Relaxed surfaces of Gd3BiO3 (C2/m)

Miller indices refer to the conventional cell with roughly a = 13.3 Å, b = 4.0 Å, c = 11.9 Å, beta = 118.6°. A slab's termination, or an adsorbate's site, needn't be the most stable one. Unless it was free, the lattice is the bulk crystal's, which may come from another functional.

A (40-3) slab (16 Bi, 48 Gd and 48 O atoms, net moment 2.1 μB), relaxed in r2SCAN:
112
Lattice="7.9076 0 0 1.9769 22.5658 0 0 0 30.406" pbc="T T F"
Bi 3.935 4.691 7.69
Bi 7.889 4.69 7.69
Gd 1.955 2.907 9.672
Gd 5.909 2.909 9.672
Gd 1.962 6.515 9.723
Gd 5.916 6.521 9.725
Gd 1.97 10.93 9.832
Gd 5.921 10.915 9.86
Bi 3.951 16.948 10.364
Bi 7.91 16.948 10.364
O 1.967 8.811 10.46
O 5.92 8.795 10.501
O 3.931 10.796 10.69
O 7.914 10.797 10.685
O 3.937 6.715 10.833
O 7.896 6.715 10.833
O 3.929 2.557 10.907
O 7.882 2.557 10.907
O 1.959 4.631 11.046
O 5.912 4.634 11.045
O 1.97 12.927 11.264
O 5.923 12.952 11.294
Gd 3.941 8.687 11.808
Gd 7.9 8.688 11.806
Gd 3.99 0.593 12.005
Gd 7.944 0.593 12.006
Gd 3.936 4.705 12.042
Gd 7.89 4.704 12.042
Gd 1.976 15.153 12.241
Gd 5.929 15.155 12.237
Gd 3.947 12.404 12.277
Gd 7.902 12.404 12.274
Gd 1.981 18.789 12.418
Gd 5.934 18.789 12.419
O 1.981 21.067 12.962
O 5.935 21.066 12.961
O 1.978 0.77 13.093
O 5.932 0.77 13.093
O 3.949 14.41 13.498
O 7.912 14.409 13.497
O 3.957 18.981 13.494
O 7.912 18.981 13.494
O 1.979 16.817 13.769
O 5.932 16.817 13.773
Bi 1.972 6.949 13.949
O 3.954 3.435 14.034
O 7.908 3.434 14.034
Bi 5.927 6.949 13.95
Bi 1.97 10.703 14.05
Bi 5.925 10.704 14.05
Gd 3.963 21.143 14.254
Gd 7.916 21.143 14.254
Gd 1.98 2.435 14.676
Gd 5.933 2.434 14.677
Gd 3.955 17.016 14.74
Gd 7.91 17.016 14.739
Gd 3.952 5.153 15.729
Gd 7.905 5.153 15.73
Gd 3.952 13.138 15.667
Gd 7.907 13.137 15.666
Gd 3.946 9.011 16.152
Gd 7.898 9.011 16.152
O 1.977 4.154 16.372
O 5.93 4.153 16.372
Bi 5.937 19.45 16.356
Bi 1.984 19.451 16.356
Bi 3.958 0.639 16.456
Bi 7.912 0.639 16.457
O 1.975 13.337 16.637
O 5.929 13.337 16.633
O 3.95 11.172 16.912
O 7.904 11.172 16.912
O 3.949 15.745 16.909
O 7.913 15.744 16.908
O 3.953 6.818 17.313
O 7.906 6.818 17.313
O 1.973 9.087 17.444
O 5.926 9.087 17.445
Gd 1.973 11.364 17.988
Gd 5.927 11.365 17.987
Gd 3.96 17.75 18.132
Gd 7.914 17.749 18.129
Gd 1.978 15.001 18.165
Gd 5.932 14.999 18.169
Gd 1.994 2.884 18.364
Gd 5.948 2.883 18.364
Gd 1.941 6.995 18.4
Gd 5.894 6.995 18.401
Gd 3.962 21.466 18.6
Gd 7.921 21.466 18.598
O 1.984 17.226 19.143
O 5.938 17.202 19.112
O 3.972 2.954 19.361
O 7.926 2.957 19.36
O 2.003 5.031 19.499
O 5.956 5.031 19.499
O 1.989 0.872 19.573
O 5.948 0.872 19.573
O 3.947 19.357 19.721
O 7.93 19.358 19.716
O 1.987 21.343 19.946
O 5.941 21.359 19.905
Bi 3.951 13.206 20.042
Bi 7.91 13.206 20.042
Gd 5.94 19.239 20.546
Gd 1.983 19.224 20.574
Gd 3.968 1.066 20.681
Gd 7.922 1.073 20.683
Gd 3.976 4.679 20.734
Gd 7.93 4.681 20.734
Bi 1.996 2.898 22.716
Bi 5.95 2.897 22.716

A (001) slab (4 Bi, 12 Gd and 12 O atoms), relaxed in r2SCAN:
28
Lattice="6.9462 0 0 -2.2505 7.5806 0 0 0 24.5736" pbc="T T F"
O 0.906 0.27 7.985
O -0.219 4.061 7.985
Gd 1.288 2.445 8.059
Gd 0.163 6.235 8.059
Bi 4.092 1.215 8.95
Bi 2.967 5.005 8.95
Gd 5.709 3.757 9.944
Gd 4.583 7.547 9.944
O 0.54 2.222 10.223
O -0.585 6.013 10.223
Gd 2.449 2.789 11.389
Gd 1.323 6.579 11.389
O 4.692 3.456 12.042
O 3.567 7.246 12.042
O 2.962 0.879 12.531
O 1.837 4.669 12.531
Gd 5.206 1.546 13.185
Gd 4.08 5.336 13.185
O 0.168 2.112 14.35
O -0.958 5.902 14.35
Gd 1.945 0.577 14.629
Gd 0.82 4.368 14.629
Bi 3.562 3.12 15.624
Bi 2.437 6.91 15.624
Gd 6.366 1.889 16.515
Gd 5.241 5.68 16.515
O 0.927 0.274 16.588
O -0.198 4.064 16.588

A (112) slab (16 Bi, 48 Gd and 48 O atoms), relaxed in r2SCAN:
112
Lattice="13.8925 0 0 3.7297 13.9156 0 0 0 26.792" pbc="T T F"
O 7.5 3.817 7.799
O 15.211 6.486 8.29
Bi 10.522 1.521 8.647
Bi 11.322 7.09 8.587
O 5.315 12.186 8.577
O 12.306 12.196 8.561
Bi 3.173 1.829 8.749
O 16.109 10.403 8.713
O 9.118 10.588 8.715
Gd 9.185 4.44 8.758
Bi 5.168 7.084 8.862
Gd 14.934 8.483 9.004
Gd 11.352 10.284 9.043
Gd 2.484 5.035 9.079
Gd 8.066 8.699 9.12
Gd 4.426 10.256 9.101
Gd 5.978 3.634 9.184
Gd 14.534 12.061 9.242
Gd 7.545 12.209 9.247
Gd 0.537 0.003 9.412
Gd 7.609 0.042 9.43
Gd 12.824 3.564 9.393
O 13.583 10.118 9.901
O 6.734 10.246 9.969
O 14.595 4.457 10.422
O 6.688 1.881 10.467
O 13.6 1.865 10.511
O 7.715 4.493 10.47
O 16.364 12.923 10.525
O 9.427 13.03 10.492
O 15.283 7.851 11.128
O 8.246 8.011 11.213
O 11.025 9.866 11.239
O 4.134 9.885 11.302
Gd 6.928 6.211 11.729
Gd 10.48 7.75 11.748
Gd 5.043 0.99 11.811
Bi 11.043 4.494 11.801
Gd 13.919 6.155 11.759
Gd 11.959 0.953 11.856
Gd 1.27 2.73 11.93
Bi 4.08 4.575 11.907
Gd 3.564 7.788 11.863
Gd 8.129 2.821 12.015
Bi 5.873 13.24 12.028
Bi 12.827 13.219 12.027
Gd 6.415 9.863 12.124
Gd 13.309 9.87 12.085
Gd 9.941 11.616 12.244
Gd 16.885 11.608 12.307
O 12.666 7.808 12.728
O 5.743 7.852 12.85
O 6.506 1.956 13.309
O 13.493 1.959 13.28
O 15.167 10.44 13.311
O 7.511 4.751 13.417
O 8.221 10.54 13.371
O 14.457 4.854 13.48
O 9.227 13.335 13.479
O 16.132 13.332 13.508
O 9.988 7.438 13.939
O 3.065 7.482 14.061
Gd 5.792 3.675 14.544
Gd 12.74 3.683 14.481
Gd 2.425 5.419 14.702
Gd 9.319 5.426 14.663
Bi 2.906 2.072 14.762
Bi 9.86 2.05 14.76
Gd 7.604 12.47 14.772
Gd 13.936 0.422 14.931
Gd 12.168 7.503 14.926
Bi 11.652 10.716 14.883
Gd 14.463 12.559 14.857
Gd 6.96 0.385 14.976
Gd 5.252 7.542 15.04
Gd 15.705 9.136 15.03
Bi 4.689 10.797 14.989
Gd 8.803 9.08 15.059
O 11.599 5.406 15.487
O 4.709 5.425 15.551
O 7.484 7.283 15.578
O 14.339 7.445 15.666
O 6.306 2.261 16.297
O 13.261 2.368 16.264
O 8.017 10.798 16.318
O 9.044 13.41 16.321
O 16.025 13.426 16.277
O 15.03 10.833 16.368
O 8.998 5.045 16.819
O 2.15 5.174 16.887
Gd 4.394 1.334 17.357
Gd 11.465 1.373 17.375
Gd 16.801 11.728 17.396
Gd 8.188 3.082 17.541
Gd 1.199 3.231 17.546
Gd 9.754 11.657 17.604
Gd 4.381 5.007 17.745
Gd 11.308 5.035 17.688
Gd 7.668 6.592 17.668
Gd 13.248 10.255 17.709
Gd 14.693 6.81 17.787
Bi 10.562 8.207 17.928
Gd 6.547 10.85 18.029
Bi 12.559 13.461 18.039
O 6.614 4.704 18.076
O 13.517 4.89 18.077
Bi 5.21 13.769 18.142
O 3.426 3.095 18.228
O 10.418 3.106 18.211
Bi 4.403 8.203 18.201
O 14.41 8.805 18.504
O 8.231 11.473 18.988

A (11-5) slab (12 Bi, 36 Gd and 36 O atoms, net moment 1 μB), relaxed in r2SCAN:
84
Lattice="6.9462 0 0 -2.7992 20.229 0 0 0 26.7975" pbc="T T F"
Bi 0.541 12.237 7.822
Gd -1.349 14.85 8.058
O 4.009 13.467 8.333
Gd 1.753 9.4 8.42
Gd 6.071 3.162 8.49
O -0.446 5.294 8.538
O 3.921 4.116 8.625
Gd 4.46 6.177 8.814
O 4.017 16.111 8.812
Bi 0.525 17.7 8.836
Gd 1.376 0.176 8.874
O 1.146 2.343 8.974
O 2.521 7.423 9.258
Gd 2.395 14.666 9.286
Gd 4.414 11.834 9.69
Bi -0.943 8.926 9.755
Gd 0.823 6.178 10.146
O 2.692 10.274 10.102
O 5.289 2.142 10.29
Gd 2.95 3.031 10.29
O -2.67 19.513 10.414
Gd 2.06 20.137 10.35
O 2.732 0.747 10.499
Gd 4.447 17.223 10.621
O 2.806 13.027 10.786
Bi -0.677 14.382 11.109
O 1.287 4.266 11.339
Gd 1.148 11.593 11.281
Gd 3.143 8.561 11.57
O 2.832 15.954 11.624
Bi 4.844 5.693 11.88
Gd 6.521 2.929 12.126
O 1.477 7.131 12.105
Gd 0.865 16.962 12.148
O 1.488 19.128 12.237
Gd -0.875 20.053 12.4
O -1.348 17.869 12.56
O 1.65 9.871 12.676
Gd 3.408 14.031 12.675
Bi 5.177 11.24 13.03
O 0.133 0.971 13.157
Gd 0.013 8.401 13.309
Gd 1.872 5.32 13.435
O 1.752 12.75 13.587
Bi 3.654 2.482 13.714
O 0.235 3.85 14.068
Gd 2.625 19.92 14.069
O 0.435 16.081 14.183
Gd -0.039 13.898 14.344
O 4.544 14.822 14.507
O 0.408 6.59 14.639
Gd 2.311 10.793 14.618
Gd -1.779 16.988 14.596
Bi 3.988 8.029 14.864
O 3.2 17.996 15.12
Gd 5.688 5.16 15.174
O 0.598 9.455 15.405
Gd 0.738 2.128 15.463
Bi -0.237 19.568 15.635
O 6.026 0.694 15.957
Gd 1.585 16.728 16.123
O -0.846 12.975 16.245
O 1.756 14.437 16.33
Gd 3.973 13.814 16.394
Gd -1.065 10.69 16.454
O 3.543 11.58 16.454
O 6.139 3.448 16.642
Gd 1.062 7.543 16.598
Bi 2.828 4.795 16.989
Gd 4.418 1.887 17.054
O -0.636 6.298 17.486
Gd 3.638 19.285 17.458
O 0.739 11.378 17.77
Gd 4.372 7.544 17.93
Gd 0.509 13.546 17.87
Bi -1.438 16.25 17.907
O 2.015 17.84 17.932
O 4.91 9.606 18.119
O 2.331 8.427 18.206
Gd 0.132 4.322 18.324
Gd 2.761 10.559 18.254
O 4.823 0.254 18.411
Gd 0.435 19.101 18.686
Bi 1.344 1.484 18.922
